Relaxed structures from a DFT study of Ge on Mo's site in free-standing monolayer 2H-MoSe2

They can include metastable forms and reference structures, such as a clean host or a free molecule. Learned potentials proposed many of the starting structures, and made any amorphous part.

A slab (GeMo35Se72, charge -2), relaxed in rev-vdW-DF2:
108
Lattice="19.8217 0 0 -9.9108 17.1661 0 0 0 19" pbc="T T F"
Se 3.301 1.906 7.846
Se 6.611 1.901 7.833
Se 9.911 1.904 7.829
Se 13.21 1.901 7.834
Se 16.52 1.906 7.846
Se -1.663 4.836 7.805
Se 1.663 4.837 7.805
Se 4.952 4.775 7.833
Se 8.258 4.768 7.831
Se 11.564 4.768 7.831
Se 14.87 4.775 7.834
Se 6.605 7.631 7.829
Se 9.911 7.631 7.831
Se 13.217 7.631 7.829
Se -3.303 7.651 7.821
Se 0 7.654 7.829
Se 3.303 7.651 7.821
Se -4.936 10.48 7.821
Se -1.645 10.494 7.821
Se 1.645 10.494 7.821
Se 4.936 10.48 7.821
Se 8.251 10.49 7.833
Se 11.57 10.49 7.833
Se -6.553 13.308 7.805
Se -3.282 13.339 7.829
Se 0 13.343 7.821
Se 3.282 13.339 7.829
Se 6.553 13.308 7.805
Se 9.911 13.354 7.846
Se -4.891 16.188 7.805
Se -1.633 16.201 7.821
Se 1.634 16.201 7.821
Se 4.891 16.188 7.805
Se 0 2.017 7.88
Se -8.164 16.158 7.881
Se 8.164 16.157 7.88
Ge 0 0 9.5
Mo 4.96 2.863 9.5
Mo 8.262 2.858 9.5
Mo 11.559 2.858 9.5
Mo 14.862 2.864 9.5
Mo -1.699 2.984 9.5
Mo 1.698 2.986 9.5
Mo 6.607 5.726 9.5
Mo 9.911 5.722 9.5
Mo 13.215 5.726 9.5
Mo -3.299 5.765 9.5
Mo 0 5.756 9.5
Mo 3.299 5.765 9.5
Mo -4.947 8.587 9.5
Mo -1.654 8.601 9.5
Mo 1.654 8.601 9.5
Mo 4.948 8.588 9.5
Mo 8.255 8.581 9.5
Mo 11.567 8.582 9.5
Mo -6.567 11.426 9.5
Mo -3.289 11.433 9.5
Mo 0 11.444 9.5
Mo 3.289 11.433 9.5
Mo 6.568 11.426 9.5
Mo 9.911 11.439 9.5
Mo -8.175 14.203 9.5
Mo 8.174 14.203 9.5
Mo -4.926 14.288 9.5
Mo -1.635 14.298 9.5
Mo 1.635 14.298 9.5
Mo 4.926 14.288 9.5
Mo -6.476 17.144 9.5
Mo -3.268 17.141 9.5
Mo 3.268 17.141 9.5
Mo 6.477 17.146 9.5
Mo 0 17.157 9.5
Se 0 2.017 11.12
Se -8.164 16.158 11.119
Se 8.164 16.157 11.12
Se 3.301 1.906 11.154
Se 6.611 1.901 11.166
Se 9.911 1.904 11.17
Se 13.21 1.901 11.167
Se 16.52 1.906 11.155
Se -1.663 4.836 11.195
Se 1.663 4.837 11.195
Se 4.952 4.775 11.166
Se 8.258 4.768 11.169
Se 11.564 4.768 11.169
Se 14.87 4.775 11.166
Se 6.605 7.631 11.171
Se 9.911 7.631 11.169
Se 13.217 7.631 11.17
Se -3.303 7.651 11.179
Se 0 7.654 11.171
Se 3.303 7.651 11.179
Se -4.936 10.48 11.179
Se -1.645 10.494 11.178
Se 1.645 10.494 11.178
Se 4.936 10.48 11.179
Se 8.251 10.49 11.166
Se 11.57 10.49 11.166
Se -6.553 13.308 11.195
Se -3.282 13.339 11.171
Se 0 13.343 11.178
Se 3.282 13.339 11.171
Se 6.553 13.307 11.195
Se 9.911 13.354 11.154
Se -4.891 16.188 11.195
Se -1.633 16.201 11.179
Se 1.634 16.201 11.179
Se 4.891 16.188 11.195
